Relaxed structures: Pm-3m RuAl(110) on F-43m CuI(110)

2 cells of RuAl(110) on 1 of CuI(110), with [1-10] along [1-10]; the film is strained by +0.5% and +0.5% in the plane and −0.2% along its normal. The learned potential PET-MAD placed the film on the substrate, for up to three pairs of terminations. DFT then relaxed up to 6 Å on each side of the interface, with the rest of the substrate held and the rest of the film rigid, and the same atoms of each slab alone.

The interface (12 Al, 9 Cu, 9 I and 12 Ru atoms), relaxed in r2SCAN+rVV10:
42
Lattice="4.2321 0 0 0 5.9851 0 0 0 43.2" pbc="T T F"
I 2.1 1.431 6.791
Cu 4.214 0.667 7.982
Cu 2.138 2.717 8.973
I 0.013 4.346 9.105
Cu 0.006 5.941 11.107
I 2.12 1.448 11.229
Cu 2.116 2.993 13.303
I 0 4.489 13.303
Cu 0 0 15.419
I 2.116 1.496 15.419
Cu 2.116 2.993 17.535
I 0 4.489 17.535
Cu 4.19 0.009 19.641
I 2.085 1.49 19.626
Cu 2.137 3.062 21.723
I 0.017 4.499 21.768
I 2.136 1.26 23.614
Cu 2.738 4.252 23.992
Ru 2.219 2.684 25.908
Ru 2.219 5.787 25.944
Al 0.12 4.239 26.015
Al 0.104 1.254 26.171
Al 2.228 4.247 28.036
Al 2.229 1.257 28.09
Ru 0.11 2.774 28.122
Ru 0.11 5.723 28.125
Al 0.102 1.256 30.195
Ru 2.218 2.755 30.177
Al 0.102 4.248 30.208
Ru 2.218 5.741 30.178
Al 2.223 1.255 32.273
Ru 0.108 2.752 32.289
Al 2.223 4.248 32.273
Ru 0.108 5.744 32.289
Al 0.108 1.255 34.384
Ru 2.224 2.752 34.352
Al 0.108 4.248 34.384
Ru 2.224 5.744 34.352
Al 2.223 1.257 36.417
Ru 0.107 2.753 36.447
Al 2.223 4.25 36.417
Ru 0.107 5.746 36.447

The strained slab of Pm-3m RuAl(110) alone (12 Al and 12 Ru atoms), relaxed in r2SCAN+rVV10:
24
Lattice="4.2321 0 0 0 5.9851 0 0 0 24" pbc="T T F"
Al 0.114 1.259 6.801
Ru 2.23 2.755 6.779
Al 0.114 4.251 6.8
Ru 2.23 5.748 6.779
Al 2.23 1.258 8.857
Ru 0.114 2.755 8.876
Al 2.23 4.251 8.857
Ru 0.114 5.747 8.876
Ru 2.23 2.755 10.948
Ru 2.23 5.747 10.948
Al 0.114 1.258 10.956
Al 0.114 4.251 10.956
Al 2.228 1.258 13.038
Al 2.228 4.251 13.038
Ru 0.113 2.755 13.053
Ru 0.113 5.747 13.053
Al 0.113 1.258 15.149
Ru 2.229 2.754 15.116
Al 0.113 4.25 15.149
Ru 2.229 5.747 15.116
Al 2.228 1.26 17.182
Ru 0.112 2.756 17.212
Al 2.228 4.252 17.182
Ru 0.112 5.748 17.212
